Relaxed structures: F-43m BeS(110) on I-42d CdSnAs2(110)

6 cells of BeS(110) on 2 of CdSnAs2(110), with [1-1-1] along [1-10]; the film is strained by +2.7% and +0.6% in the plane and −0.5% along its normal. The learned potential PET-MAD placed the film on the substrate, for up to three pairs of terminations. DFT then relaxed up to 6 Å on each side of the interface, with the rest of the substrate held and the rest of the film rigid, and the same atoms of each slab alone.

The interface (44 As, 66 Be, 22 Cd, 66 S and 22 Sn atoms), relaxed in r2SCAN+rVV10:
220
Lattice="5.0674 7.0182 0 -9.7201 7.0182 0 0 0 56" pbc="T T F"
As -4.935 6.305 7.318
As 2.459 6.305 7.318
As -0.15 2.714 7.588
As -2.477 9.732 7.588
Cd -5.174 3.846 8.174
Cd 2.219 3.846 8.174
Sn -2.75 7.201 8.178
Sn 4.644 7.2 8.178
Cd -5.932 6.981 9.707
Cd 1.462 6.981 9.707
Sn -1.194 3.55 9.837
Sn -3.52 10.568 9.837
As -8.466 6.177 9.869
As -1.072 6.177 9.869
As -5.974 9.634 9.909
As 1.42 9.633 9.909
As 0.027 2.658 12.007
Sn 2.511 3.5 12.036
As -4.835 6.132 12.009
As 2.559 6.132 12.009
As -2.299 9.677 12.007
Sn 0.185 10.518 12.036
Cd -0.014 0.013 12.055
Cd -2.34 7.031 12.055
Cd -1.163 3.509 14.186
As -8.494 6.157 14.206
As -1.1 6.157 14.206
Sn -6.023 7.018 14.186
Sn 1.371 7.018 14.186
As -5.983 9.634 14.167
As 1.411 9.634 14.167
Cd -3.489 10.527 14.186
As -4.797 6.157 16.331
As 2.597 6.157 16.331
Sn 0 0 16.35
As 0.041 2.616 16.37
Cd -4.86 3.509 16.35
Cd 2.534 3.509 16.35
Sn -2.326 7.018 16.35
As -2.286 9.634 16.37
As -3.634 2.648 18.534
Sn -1.163 3.509 18.515
As -1.123 6.125 18.495
Cd -6.023 7.018 18.515
Cd 1.371 7.018 18.515
As -5.96 9.666 18.534
Sn -3.489 10.527 18.515
As -3.449 13.143 18.495
Cd 0 0 20.679
As 0.063 2.648 20.659
Sn -4.86 3.509 20.679
Sn 2.534 3.509 20.679
As -4.82 6.125 20.698
As 2.574 6.125 20.698
Cd -2.326 7.018 20.679
As -2.263 9.666 20.659
Cd -1.163 3.509 22.843
Sn -6.023 7.018 22.843
Sn 1.371 7.018 22.843
As -5.983 9.634 22.823
As 1.411 9.634 22.823
Cd -3.489 10.527 22.843
As -8.494 6.157 22.862
As -1.1 6.157 22.862
As 0.162 2.591 24.914
As -4.722 6.142 24.968
Sn 4.993 6.988 24.96
Sn -2.273 7.101 25.012
Cd 0.119 10.515 24.96
Cd -7.073 10.562 25.042
As 2.503 6.181 25.06
As -2.366 9.705 25.091
Sn -1.209 3.572 26.898
Cd -6.099 7.233 26.904
As -8.436 6.143 27.04
As 1.451 9.61 27.026
As -1.254 6.174 27.221
As -5.784 9.759 27.279
Cd 1.309 6.999 27.396
Sn -3.267 10.547 27.428
Cd -0.165 0.448 28.705
Sn 2.29 3.793 28.981
As -0.159 3.031 29.187
As -5.432 5.811 29.242
Cd -2.996 6.982 29.167
Sn -4.417 3.316 29.397
As -1.924 9.431 29.413
As 2.774 6.22 29.472
Be -2.361 10.411 31.424
S -5.987 5.142 31.504
S -4.357 10.986 31.478
S -2.674 6.087 31.627
Be 2.472 6.894 31.621
S 0.469 7.432 31.58
S -7.531 9.673 31.556
S -1.253 1.517 31.684
Be -3.982 4.442 31.7
Be 0.701 1.237 32.005
Be -0.705 5.868 31.98
Be -5.546 9.456 31.976
Be -6.408 6.304 33.24
Be -3.057 7.409 33.243
S -1.881 9.199 33.188
Be -4.707 12.063 33.221
Be -1.6 2.686 33.32
S -3.631 3.253 33.331
Be 1.774 3.916 33.286
S -0.271 4.404 33.315
S 2.98 5.627 33.26
S -8.463 6.787 33.279
S -5.107 7.974 33.282
Be 0.14 8.556 33.265
S -6.045 5.064 34.943
Be -2.248 10.321 34.946
S -1.183 1.524 35.028
Be -3.999 4.481 34.991
Be -0.675 5.649 35.013
S -2.721 6.227 34.983
Be 2.605 6.804 34.981
S 0.561 7.39 34.999
Be -8.863 7.982 35.015
Be -5.526 9.168 35.015
S -7.58 9.713 34.984
S -4.29 10.912 34.978
Be -1.564 2.72 36.694
S -3.611 3.291 36.694
Be 1.745 3.889 36.694
S -0.302 4.461 36.694
S 3.007 5.631 36.694
Be -6.424 6.229 36.694
S -8.471 6.8 36.694
Be -3.115 7.398 36.694
S -5.162 7.97 36.694
Be 0.194 8.568 36.694
S -1.853 9.14 36.694
Be -4.666 12.077 36.694
S -1.181 1.537 38.405
Be -3.994 4.474 38.405
S -6.041 5.046 38.405
Be -0.685 5.644 38.405
S -2.732 6.215 38.405
Be 2.624 6.813 38.405
S 0.577 7.385 38.405
Be -8.854 7.983 38.405
Be -5.545 9.153 38.405
S -7.592 9.725 38.405
Be -2.236 10.322 38.405
S -4.283 10.894 38.405
Be -1.564 2.72 40.117
S -3.611 3.291 40.117
Be 1.745 3.889 40.117
S -0.302 4.461 40.117
S 3.007 5.631 40.117
Be -6.424 6.229 40.117
S -8.471 6.8 40.117
Be -3.115 7.398 40.117
S -5.162 7.97 40.117
Be 0.194 8.568 40.117
S -1.853 9.14 40.117
Be -4.666 12.077 40.117
S -1.181 1.537 41.828
Be -3.994 4.474 41.828
S -6.041 5.046 41.828
Be -0.685 5.644 41.828
S -2.732 6.215 41.828
Be 2.624 6.813 41.828
S 0.577 7.385 41.828
Be -8.854 7.983 41.828
Be -5.545 9.153 41.828
S -7.592 9.725 41.828
Be -2.236 10.322 41.828
S -4.283 10.894 41.828
Be -1.564 2.72 43.539
S -3.611 3.291 43.54
Be 1.745 3.889 43.539
S -0.302 4.461 43.54
S 3.007 5.631 43.54
Be -6.424 6.229 43.539
S -8.471 6.8 43.54
Be -3.115 7.398 43.539
S -5.162 7.97 43.54
Be 0.194 8.568 43.539
S -1.853 9.14 43.54
Be -4.666 12.077 43.539
Be -3.995 4.479 45.223
Be -0.686 5.649 45.223
Be 2.623 6.819 45.223
Be -8.855 7.988 45.223
Be -5.546 9.158 45.223
Be -2.237 10.328 45.223
S -1.182 1.544 45.251
S -6.042 5.053 45.251
S -2.733 6.223 45.251
S 0.576 7.393 45.251
S -7.593 9.732 45.251
S -4.284 10.902 45.251
S -3.609 3.291 46.948
S -0.3 4.46 46.948
S 3.009 5.63 46.948
S -8.469 6.8 46.948
S -5.16 7.97 46.948
S -1.851 9.139 46.948
Be -1.566 2.723 46.993
Be 1.743 3.892 46.993
Be -6.426 6.232 46.993
Be -3.117 7.402 46.993
Be 0.193 8.571 46.993
Be -4.668 12.08 46.993
Be 0.761 1.295 48.242
Be -4.099 4.804 48.242
Be -0.79 5.973 48.242
Be 2.519 7.143 48.242
Be -5.65 9.483 48.242
Be -2.341 10.652 48.242
S -1.197 1.584 48.717
S -6.057 5.093 48.717
S -2.747 6.263 48.717
S 0.562 7.433 48.717
S -7.607 9.772 48.717
S -4.298 10.942 48.717

The strained slab of F-43m BeS(110) alone (66 Be and 66 S atoms), relaxed in r2SCAN+rVV10:
132
Lattice="5.0674 7.0182 0 -9.7201 7.0182 0 0 0 30.24" pbc="T T F"
S -1.198 1.582 6.514
S -6.058 5.091 6.513
S -2.749 6.261 6.513
S 0.561 7.431 6.513
S -7.609 9.77 6.514
S -4.3 10.94 6.513
Be 0.763 1.286 6.968
Be -4.097 4.795 6.968
Be -0.788 5.965 6.968
Be 2.521 7.134 6.968
Be -5.648 9.474 6.968
Be -2.339 10.644 6.968
Be -1.568 2.73 8.227
Be 1.741 3.9 8.228
Be -6.427 6.239 8.227
Be -3.119 7.409 8.227
Be 0.191 8.578 8.227
Be -4.669 12.088 8.227
S -3.611 3.3 8.28
S -0.303 4.47 8.28
S 3.007 5.639 8.28
S -8.471 6.809 8.281
S -5.162 7.979 8.281
S -1.853 9.149 8.28
S -1.185 1.559 9.987
Be -3.997 4.489 10.007
S -6.044 5.068 9.987
Be -0.688 5.659 10.007
S -2.735 6.238 9.987
Be 2.621 6.829 10.007
S 0.574 7.407 9.987
Be -8.857 7.999 10.007
Be -5.548 9.168 10.007
S -7.595 9.747 9.987
Be -2.238 10.338 10.007
S -4.286 10.916 9.987
Be -1.565 2.731 11.697
S -3.611 3.303 11.697
Be 1.744 3.901 11.697
S -0.302 4.473 11.697
S 3.007 5.643 11.697
Be -6.425 6.24 11.697
S -8.471 6.812 11.697
Be -3.116 7.41 11.697
S -5.162 7.982 11.697
Be 0.193 8.58 11.697
S -1.853 9.152 11.697
Be -4.667 12.089 11.697
S -1.181 1.548 13.409
Be -3.995 4.486 13.408
S -6.041 5.058 13.409
Be -0.686 5.655 13.408
S -2.732 6.227 13.409
Be 2.623 6.825 13.408
S 0.577 7.397 13.409
Be -8.855 7.995 13.408
Be -5.546 9.165 13.408
S -7.592 9.736 13.409
Be -2.237 10.334 13.408
S -4.283 10.906 13.409
Be -1.565 2.731 15.12
S -3.611 3.303 15.12
Be 1.744 3.901 15.12
S -0.302 4.473 15.12
S 3.007 5.643 15.12
Be -6.425 6.24 15.12
S -8.471 6.812 15.12
Be -3.116 7.41 15.12
S -5.162 7.982 15.12
Be 0.193 8.58 15.12
S -1.853 9.152 15.12
Be -4.667 12.089 15.12
S -1.181 1.548 16.831
Be -3.995 4.486 16.831
S -6.041 5.058 16.831
Be -0.686 5.655 16.831
S -2.732 6.227 16.831
Be 2.623 6.825 16.831
S 0.577 7.397 16.831
Be -8.855 7.995 16.831
Be -5.546 9.165 16.831
S -7.592 9.736 16.831
Be -2.237 10.334 16.831
S -4.283 10.906 16.831
Be -1.565 2.731 18.543
S -3.611 3.303 18.543
Be 1.744 3.901 18.543
S -0.302 4.473 18.543
S 3.007 5.643 18.543
Be -6.425 6.24 18.543
S -8.471 6.812 18.543
Be -3.116 7.41 18.543
S -5.162 7.982 18.543
Be 0.193 8.58 18.543
S -1.853 9.152 18.543
Be -4.667 12.089 18.543
Be -3.995 4.491 20.227
Be -0.686 5.661 20.227
Be 2.623 6.83 20.227
Be -8.855 8 20.227
Be -5.546 9.17 20.227
Be -2.237 10.34 20.227
S -1.183 1.556 20.254
S -6.043 5.065 20.254
S -2.733 6.235 20.254
S 0.576 7.405 20.254
S -7.593 9.744 20.254
S -4.284 10.914 20.254
Be -1.566 2.735 21.997
S -3.61 3.303 21.951
Be 1.743 3.904 21.997
S -0.3 4.472 21.951
S 3.009 5.642 21.951
Be -6.426 6.244 21.997
S -8.47 6.812 21.951
Be -3.117 7.413 21.997
S -5.161 7.981 21.951
Be 0.192 8.583 21.997
S -1.851 9.151 21.951
Be -4.668 12.092 21.997
Be 0.76 1.306 23.246
Be -4.1 4.816 23.246
Be -0.791 5.985 23.246
Be 2.518 7.155 23.246
Be -5.651 9.494 23.246
Be -2.342 10.664 23.246
S -1.197 1.596 23.72
S -6.057 5.105 23.72
S -2.748 6.275 23.72
S 0.561 7.445 23.72
S -7.608 9.784 23.72
S -4.299 10.954 23.72
